Relaxed surfaces of TaSc8Hf3N12 (C2/m)

Miller indices refer to the conventional cell with roughly a = 5.5 Å, b = 9.5 Å, c = 10.5 Å, beta = 100.0°. A slab's termination, or an adsorbate's site, needn't be the most stable one. Unless it was free, the lattice is the bulk crystal's, which may come from another functional.

A (101) slab (15 Hf, 60 N, 40 Sc and 5 Ta atoms), relaxed in r2SCAN:
120
Lattice="9.5174 0 0 0 12.6904 0 0 0 24.1042" pbc="T T F"
N 3.171 12.649 7.549
N 6.347 12.649 7.549
Sc 1.583 1.606 7.643
Sc 7.934 1.606 7.643
N 3.246 3.24 7.585
N 6.271 3.24 7.585
Sc 1.59 4.751 7.645
Sc 7.927 4.751 7.645
N 0 6.342 7.564
N 3.246 6.266 7.583
N 6.271 6.266 7.583
Sc 1.578 7.887 7.619
Sc 4.759 7.879 7.631
Sc 7.939 7.887 7.619
N 0 9.552 7.568
N 3.172 9.555 7.571
N 6.345 9.555 7.571
N 0 12.66 7.551
Sc 4.759 1.617 7.674
N 0 3.162 7.661
Hf 1.587 11.124 7.662
Hf 4.759 11.127 7.661
Hf 7.93 11.124 7.662
Ta 4.759 4.743 7.784
N 4.759 4.75 9.741
N 1.587 11.092 9.739
N 4.759 11.101 9.742
N 7.93 11.092 9.739
N 1.554 1.62 9.776
N 4.759 1.587 9.824
N 7.964 1.62 9.776
Ta 0 3.174 9.845
N 1.549 4.71 9.788
N 7.969 4.71 9.788
Sc 0 6.319 9.826
Sc 3.136 6.336 9.848
Sc 6.381 6.336 9.848
N 1.585 7.937 9.772
N 4.759 7.932 9.784
N 7.932 7.937 9.772
Hf 0 9.484 9.84
Hf 3.17 9.49 9.845
Hf 6.347 9.49 9.845
Sc 0 0.037 9.876
Sc 3.17 0.051 9.861
Sc 6.348 0.051 9.861
Sc 3.151 3.142 9.865
Sc 6.366 3.142 9.865
N 0 3.173 12.006
Sc 1.594 4.726 12.045
Sc 4.759 4.742 12.049
Sc 7.923 4.726 12.045
N 0 9.522 12.044
N 3.172 9.519 12.038
N 6.345 9.519 12.038
N 3.205 0.03 12.051
N 6.312 0.03 12.051
Sc 1.577 1.586 12.052
Ta 4.759 1.586 12.052
Sc 7.94 1.586 12.052
N 3.205 3.141 12.054
N 6.312 3.141 12.054
N 0 6.34 12.06
N 3.172 6.342 12.066
N 6.345 6.342 12.066
Hf 1.588 7.931 12.052
Hf 4.759 7.931 12.052
Hf 7.929 7.931 12.052
Sc 1.594 11.135 12.059
Sc 4.759 11.119 12.056
Sc 7.923 11.135 12.059
N 0 12.689 12.098
Sc 3.151 0.029 14.239
Sc 6.366 0.029 14.239
Sc 0 3.134 14.228
Sc 3.17 3.12 14.243
Sc 6.348 3.12 14.243
N 1.554 1.551 14.328
N 4.759 1.585 14.28
N 7.964 1.551 14.328
Hf 0 6.377 14.264
Hf 3.17 6.372 14.259
Hf 6.347 6.372 14.259
N 1.585 7.925 14.332
N 4.759 7.929 14.32
N 7.932 7.925 14.332
Sc 0 9.543 14.278
Sc 3.136 9.525 14.256
Sc 6.381 9.525 14.256
N 1.549 11.152 14.316
N 7.969 11.152 14.316
Ta 0 12.688 14.26
N 1.587 4.77 14.365
N 4.759 4.76 14.362
N 7.93 4.77 14.365
N 4.759 11.111 14.363
Ta 4.759 11.119 16.32
N 0 0.009 16.444
Sc 4.759 1.554 16.431
Hf 1.587 4.737 16.442
Hf 4.759 4.735 16.443
Hf 7.93 4.737 16.442
Sc 1.583 1.565 16.461
Sc 7.934 1.565 16.461
N 0 6.309 16.537
N 3.172 6.306 16.533
N 6.345 6.306 16.533
Sc 1.578 7.974 16.485
Sc 4.759 7.982 16.474
Sc 7.939 7.974 16.485
N 0 9.519 16.54
N 3.246 9.595 16.521
N 6.271 9.595 16.521
Sc 1.59 11.11 16.459
Sc 7.927 11.11 16.459
N 3.246 12.621 16.519
N 6.271 12.621 16.519
N 0 3.202 16.553
N 3.171 3.213 16.555
N 6.347 3.213 16.555

A (13-3) slab (15 Hf, 60 N, 40 Sc and 5 Ta atoms), relaxed in r2SCAN:
120
Lattice="9.5169 0 0 3.1731 12.6919 0 0 0 24.1049" pbc="T T F"
N 3.171 3.213 7.549
N 6.344 3.213 7.549
N 9.517 3.202 7.55
Sc 1.582 1.567 7.644
Sc 7.934 1.566 7.643
N 3.172 6.311 7.569
N 6.345 6.307 7.57
N 9.517 6.308 7.567
Sc 4.75 7.973 7.622
Sc 7.93 7.983 7.631
Sc 11.111 7.973 7.621
N 3.172 9.52 7.564
N 6.419 9.598 7.583
N 9.442 9.598 7.585
Sc 4.762 11.11 7.646
Sc 11.1 11.112 7.646
N 6.42 12.622 7.585
N 9.443 12.623 7.585
N 9.516 0.009 7.662
Sc 4.758 1.554 7.675
Hf 1.585 4.738 7.662
Hf 4.759 4.735 7.662
Hf 7.931 4.739 7.662
Ta 7.93 11.121 7.784
N 1.588 4.77 9.741
N 4.758 4.762 9.744
N 7.928 4.769 9.74
N 7.93 11.112 9.742
Ta 0 -0.001 9.847
N 1.552 1.551 9.777
N 4.758 1.585 9.828
N 7.965 1.55 9.777
Hf 3.17 6.377 9.844
Hf 6.347 6.372 9.846
Hf 9.516 6.371 9.844
N 4.758 7.926 9.777
N 7.932 7.931 9.783
N 11.103 7.926 9.774
Sc 3.172 9.545 9.826
Sc 6.31 9.527 9.85
N 4.72 11.155 9.788
N 11.142 11.153 9.789
Sc 3.15 0.029 9.866
Sc 6.365 0.029 9.866
Sc 3.168 3.122 9.86
Sc 6.349 3.122 9.861
Sc 9.516 3.136 9.878
Sc 9.552 9.524 9.852
N -0.001 -0.001 12.004
N 3.172 6.343 12.041
N 6.344 6.344 12.039
N 9.518 6.342 12.044
Sc 4.767 11.133 12.047
Sc 11.096 11.137 12.047
N 3.206 0.032 12.054
N 6.311 0.032 12.054
Sc 1.579 1.585 12.052
Ta 4.758 1.586 12.052
Sc 7.938 1.587 12.053
N 3.205 3.14 12.051
N 6.31 3.14 12.051
N 9.517 3.173 12.101
Sc 1.594 4.727 12.058
Sc 4.759 4.74 12.052
Sc 7.923 4.731 12.058
Hf 4.76 7.933 12.054
Hf 7.929 7.931 12.051
Hf 11.103 7.932 12.052
N 3.171 9.522 12.061
N 6.346 9.52 12.066
N 9.517 9.521 12.064
Sc 7.93 11.124 12.053
Sc 6.348 0.05 14.245
Sc 9.517 0.036 14.227
Sc 3.167 0.05 14.244
Sc 3.152 3.143 14.239
Sc 6.366 3.143 14.239
N 1.552 1.622 14.328
N 4.758 1.587 14.277
N 7.964 1.621 14.328
Ta 9.517 3.173 14.258
N 1.548 4.711 14.316
N 7.97 4.709 14.317
Sc 3.137 6.34 14.253
Sc 6.38 6.338 14.255
Sc 9.517 6.319 14.279
N 4.758 7.933 14.322
N 7.931 7.938 14.328
N 11.104 7.938 14.331
Hf 3.174 9.493 14.261
Hf 6.342 9.492 14.259
Hf 9.52 9.487 14.261
N 4.759 4.752 14.363
N 4.761 11.095 14.365
N 7.932 11.102 14.361
N 11.101 11.094 14.364
Ta 4.759 4.743 16.321
Sc 4.758 1.618 16.43
N 9.517 3.163 16.443
Hf 4.758 11.125 16.443
Hf 7.93 11.129 16.442
Hf 11.105 11.126 16.443
Sc 1.583 1.606 16.462
Sc 7.935 1.605 16.461
N 3.247 3.241 16.52
N 6.269 3.242 16.52
Sc 1.59 4.752 16.459
Sc 7.928 4.754 16.459
N 3.247 6.266 16.52
N 6.271 6.266 16.522
N 9.517 6.344 16.541
Sc 4.759 7.881 16.474
Sc 7.94 7.891 16.483
Sc 11.096 7.891 16.484
N 3.173 9.556 16.537
N 6.344 9.557 16.535
N 9.517 9.553 16.536
N 3.172 12.662 16.555
N 6.346 12.651 16.556
N 9.519 12.651 16.556
